Relaxed structures: Fm-3m CaF2(110) on R-3m RbSmO2(10-14)

4 cells of CaF2(110) on 3 of RbSmO2(10-14), with [1-10] along [20-2-1]; the film is strained by +0.3% and −1.3% in the plane and +0.3% along its normal. The learned potential PET-MAD placed the film on the substrate, for up to three pairs of terminations. DFT then relaxed up to 6 Å on each side of the interface, with the rest of the substrate held and the rest of the film rigid, and the same atoms of each slab alone.

The interface (40 Ca, 80 F, 42 O, 21 Rb and 21 Sm atoms), relaxed in r2SCAN+rVV10:
204
Lattice="0 7.7012 0 -10.7161 0 0 0 0 50.4" pbc="T T F"
Rb -10.707 5.52 7.455
Rb -7.135 5.52 7.455
Rb -3.563 5.52 7.455
O -8.933 0.279 7.707
O -5.361 0.279 7.707
O -1.789 0.279 7.707
Sm -7.147 1.642 7.948
Sm -3.575 1.642 7.948
Sm -0.003 1.642 7.948
O -8.93 3.217 8.052
O -5.358 3.217 8.052
O -1.786 3.217 8.052
O -7.144 1.851 10.104
O -3.572 1.851 10.104
O 0 1.851 10.104
Sm -8.932 3.369 10.311
Sm -5.36 3.369 10.311
Sm -1.788 3.369 10.311
Rb -8.926 7.115 10.325
Rb -5.354 7.115 10.325
Rb -1.782 7.115 10.325
O -7.145 4.831 10.595
O -3.573 4.831 10.595
O -0.001 4.831 10.595
O -8.93 3.377 12.626
O -5.358 3.377 12.626
O -1.786 3.377 12.626
Rb -7.144 1.074 12.866
Rb -3.572 1.074 12.866
Rb 0 1.074 12.866
Sm -7.144 4.925 12.866
Sm -3.572 4.925 12.866
Sm 0 4.925 12.866
O -8.93 6.472 13.105
O -5.358 6.472 13.105
O -1.786 6.472 13.105
O -7.144 5.033 15.239
O -3.572 5.033 15.239
O 0 5.033 15.239
Rb -8.93 2.731 15.478
Rb -5.358 2.731 15.478
Rb -1.786 2.731 15.478
Sm -8.93 6.581 15.478
Sm -5.358 6.581 15.478
Sm -1.786 6.581 15.478
O -7.144 0.428 15.717
O -3.572 0.428 15.717
O 0 0.428 15.717
O -8.93 6.69 17.851
O -5.358 6.69 17.851
O -1.786 6.69 17.851
Sm -7.144 0.537 18.09
Sm -3.572 0.537 18.09
Sm 0 0.537 18.09
Rb -7.144 4.387 18.09
Rb -3.572 4.387 18.09
Rb 0 4.387 18.09
O -8.93 2.085 18.33
O -5.358 2.085 18.33
O -1.786 2.085 18.33
O -10.709 0.617 20.434
O -3.577 0.617 20.434
O -7.143 0.608 20.465
Rb -1.784 5.991 20.54
Sm -1.785 2.147 20.644
Rb -5.402 5.993 20.75
Sm -8.91 2.125 20.77
Sm -5.377 2.126 20.767
Rb -8.885 5.993 20.752
O -10.669 3.681 20.875
O -3.616 3.682 20.873
O -7.143 3.641 21.185
O -1.785 2.27 22.94
Sm -3.496 3.854 23.149
O -1.784 5.318 23.148
Rb -3.447 7.625 23.145
Rb -0.13 7.626 23.148
O -9.019 2.198 23.237
O -5.265 2.2 23.235
Sm -0.073 3.854 23.151
Rb -7.14 7.599 23.439
Sm -7.14 3.785 23.553
O -8.987 5.296 23.576
O -5.296 5.296 23.575
F -3.253 3.68 25.561
F -0.303 3.68 25.562
F -3.231 7.569 25.743
F -0.321 7.568 25.745
Ca -9.689 1.772 25.765
Ca -4.58 1.772 25.766
F -8.384 3.648 25.759
F -5.886 3.647 25.76
Ca -9.661 5.652 25.772
Ca -4.609 5.652 25.771
F -8.455 7.587 25.765
F -5.814 7.588 25.763
Ca -1.776 3.696 27.505
Ca -1.776 7.54 27.519
F -3.126 1.808 27.582
F -0.426 1.808 27.582
F -3.125 5.581 27.583
F -0.427 5.58 27.585
F -8.461 1.77 27.684
F -5.807 1.769 27.684
Ca -7.134 3.681 27.7
F -8.444 5.61 27.677
F -5.824 5.611 27.676
Ca -7.134 7.55 27.664
Ca -9.843 1.761 29.548
Ca -4.425 1.761 29.548
F -3.096 3.687 29.516
F -0.455 3.686 29.516
Ca -9.84 5.609 29.546
Ca -4.427 5.609 29.545
F -3.1 7.537 29.505
F -0.451 7.537 29.505
F -8.494 3.686 29.57
F -5.773 3.686 29.569
F -8.491 7.535 29.558
F -5.776 7.535 29.558
F -8.473 1.755 31.456
F -5.794 1.755 31.456
F -3.115 1.755 31.456
F -0.436 1.755 31.456
Ca -7.133 3.68 31.456
Ca -1.775 3.68 31.456
F -8.473 5.606 31.456
F -5.794 5.606 31.456
F -3.115 5.606 31.456
F -0.436 5.606 31.456
Ca -7.133 7.531 31.456
Ca -1.775 7.531 31.456
Ca -9.812 1.755 33.381
Ca -4.454 1.755 33.381
F -8.473 3.68 33.381
F -5.794 3.68 33.381
F -3.115 3.68 33.381
F -0.436 3.68 33.381
Ca -9.812 5.606 33.381
Ca -4.454 5.606 33.381
F -8.473 7.531 33.381
F -5.794 7.531 33.381
F -3.115 7.531 33.381
F -0.436 7.531 33.381
F -8.473 1.755 35.306
F -5.794 1.755 35.306
F -3.115 1.755 35.306
F -0.436 1.755 35.306
Ca -7.133 3.68 35.306
Ca -1.775 3.68 35.306
F -8.473 5.606 35.306
F -5.794 5.606 35.306
F -3.115 5.606 35.306
F -0.436 5.606 35.306
Ca -7.133 7.531 35.306
Ca -1.775 7.531 35.306
Ca -9.812 1.755 37.231
Ca -4.454 1.755 37.231
F -8.473 3.68 37.231
F -5.794 3.68 37.231
F -3.115 3.68 37.231
F -0.436 3.68 37.231
Ca -9.812 5.606 37.231
Ca -4.454 5.606 37.231
F -8.473 7.531 37.231
F -5.794 7.531 37.231
F -3.115 7.531 37.231
F -0.436 7.531 37.231
Ca -7.133 3.68 39.134
Ca -1.774 3.68 39.134
Ca -7.133 7.531 39.134
Ca -1.774 7.531 39.134
F -8.473 1.754 39.168
F -5.789 1.754 39.168
F -3.115 1.754 39.168
F -0.431 1.754 39.168
F -8.473 5.604 39.168
F -5.789 5.604 39.168
F -3.115 5.604 39.168
F -0.431 5.604 39.168
F -8.48 3.678 41.06
F -5.788 3.678 41.058
F -3.122 3.678 41.06
F -0.43 3.678 41.058
F -8.48 7.528 41.06
F -5.788 7.528 41.058
F -3.122 7.528 41.06
F -0.43 7.528 41.058
Ca -9.812 1.752 41.157
Ca -4.454 1.752 41.157
Ca -9.812 5.603 41.157
Ca -4.454 5.603 41.157
Ca -7.133 3.676 42.844
Ca -1.775 3.676 42.844
Ca -7.133 7.527 42.844
Ca -1.775 7.527 42.844
F -8.41 1.751 43.024
F -5.854 1.752 43.021
F -3.052 1.751 43.024
F -0.496 1.752 43.021
F -8.41 5.601 43.024
F -5.854 5.603 43.021
F -3.052 5.601 43.024
F -0.496 5.603 43.021

The strained slab of Fm-3m CaF2(110) alone (40 Ca and 80 F atoms), relaxed in r2SCAN+rVV10:
120
Lattice="0 7.7012 0 -10.7161 0 0 0 0 30.72" pbc="T T F"
F -8.526 3.612 6.705
F -5.729 3.611 6.706
F -3.168 3.611 6.704
F -0.371 3.612 6.705
F -8.524 7.462 6.704
F -5.731 7.461 6.703
F -3.165 7.461 6.705
F -0.373 7.463 6.703
Ca -9.806 1.686 6.863
Ca -4.449 1.685 6.864
Ca -9.806 5.538 6.863
Ca -4.449 5.536 6.864
Ca -7.128 3.612 8.561
Ca -1.77 3.612 8.561
Ca -7.127 7.462 8.561
Ca -1.77 7.463 8.561
F -8.461 1.687 8.655
F -5.794 1.686 8.655
F -3.103 1.687 8.655
F -0.436 1.687 8.655
F -8.461 5.537 8.655
F -5.794 5.537 8.655
F -3.103 5.536 8.655
F -0.436 5.538 8.654
F -8.467 3.613 10.546
F -5.79 3.612 10.546
F -3.109 3.612 10.547
F -0.432 3.613 10.546
F -8.467 7.463 10.546
F -5.79 7.463 10.547
F -3.109 7.463 10.546
F -0.432 7.463 10.547
Ca -9.807 1.687 10.578
Ca -4.449 1.687 10.578
Ca -9.807 5.538 10.578
Ca -4.449 5.538 10.578
F -8.468 1.688 12.474
F -5.789 1.688 12.474
F -3.11 1.688 12.474
F -0.431 1.688 12.474
Ca -7.129 3.613 12.474
Ca -1.771 3.613 12.474
F -8.468 5.538 12.474
F -5.789 5.538 12.474
F -3.11 5.538 12.474
F -0.431 5.538 12.474
Ca -7.129 7.464 12.474
Ca -1.771 7.464 12.474
Ca -9.808 1.688 14.399
Ca -4.45 1.688 14.399
F -8.468 3.613 14.399
F -5.789 3.613 14.399
F -3.11 3.613 14.399
F -0.431 3.613 14.399
Ca -9.808 5.538 14.399
Ca -4.45 5.538 14.399
F -8.468 7.464 14.399
F -5.789 7.464 14.399
F -3.11 7.464 14.399
F -0.431 7.464 14.399
F -8.468 1.688 16.324
F -5.789 1.688 16.324
F -3.11 1.688 16.324
F -0.431 1.688 16.324
Ca -7.129 3.613 16.324
Ca -1.771 3.613 16.324
F -8.468 5.538 16.324
F -5.789 5.538 16.324
F -3.11 5.538 16.324
F -0.431 5.538 16.324
Ca -7.129 7.464 16.324
Ca -1.771 7.464 16.324
Ca -9.808 1.688 18.249
Ca -4.45 1.688 18.249
F -8.468 3.613 18.249
F -5.789 3.613 18.249
F -3.11 3.613 18.249
F -0.431 3.613 18.249
Ca -9.808 5.538 18.249
Ca -4.45 5.538 18.249
F -8.468 7.464 18.249
F -5.789 7.464 18.249
F -3.11 7.464 18.249
F -0.431 7.464 18.249
F -8.469 1.686 20.186
F -5.785 1.686 20.186
F -3.111 1.686 20.186
F -0.426 1.686 20.186
Ca -7.128 3.613 20.152
Ca -1.77 3.613 20.152
F -8.469 5.537 20.186
F -5.785 5.537 20.186
F -3.111 5.537 20.186
F -0.426 5.537 20.186
Ca -7.128 7.463 20.152
Ca -1.77 7.463 20.152
F -8.476 3.61 22.078
F -5.784 3.61 22.076
F -3.118 3.61 22.078
F -0.426 3.61 22.076
F -8.476 7.461 22.078
F -5.784 7.461 22.076
F -3.118 7.461 22.078
F -0.426 7.461 22.076
Ca -9.808 1.685 22.175
Ca -4.45 1.685 22.175
Ca -9.808 5.535 22.175
Ca -4.45 5.535 22.175
Ca -7.129 3.609 23.862
Ca -1.771 3.609 23.862
Ca -7.129 7.46 23.862
Ca -1.771 7.46 23.862
F -8.405 1.683 24.042
F -5.85 1.685 24.039
F -3.047 1.683 24.042
F -0.492 1.685 24.039
F -8.405 5.534 24.042
F -5.85 5.535 24.039
F -3.047 5.534 24.042
F -0.492 5.535 24.039
